Relaxed point defects in TbCoGa5 (P4/mmm)

Each is one defect in a periodic cell, named by the atoms that it adds and removes. Nearby atoms may have rearranged, and its site needn't be the most stable one. Unless it was free, the lattice is the bulk crystal's, which may come from another functional.

One interstitial H atom (Co2Ga10HTb2), relaxed in r2SCAN with the lattice free:
15
Lattice="-4.1447 -4.1448 0 -8.4119 0.1223 0 21.0297 -0.3058 -6.7995" pbc="T T T"
Ga 10.514 -2.25 -6.714
Ga 6.29 -4.197 -4.78
Ga 4.3 -2.207 -4.78
Ga 8.402 -2.224 -4.731
Ga 6.273 -0.095 -4.731
Co 4.234 -4.263 -3.461
H 3.038 -1.192 -3.461
Co 4.101 -0.129 -3.461
Ga -0.009 -2.102 -2.191
Ga 6.273 -0.095 -2.191
Ga -2.121 -4.074 -2.142
Ga 4.3 -2.207 -2.142
Ga -6.31 -2.006 -0.208
Tb -4.249 0.055 -0.074
Tb -0.043 -0.006 -0.048
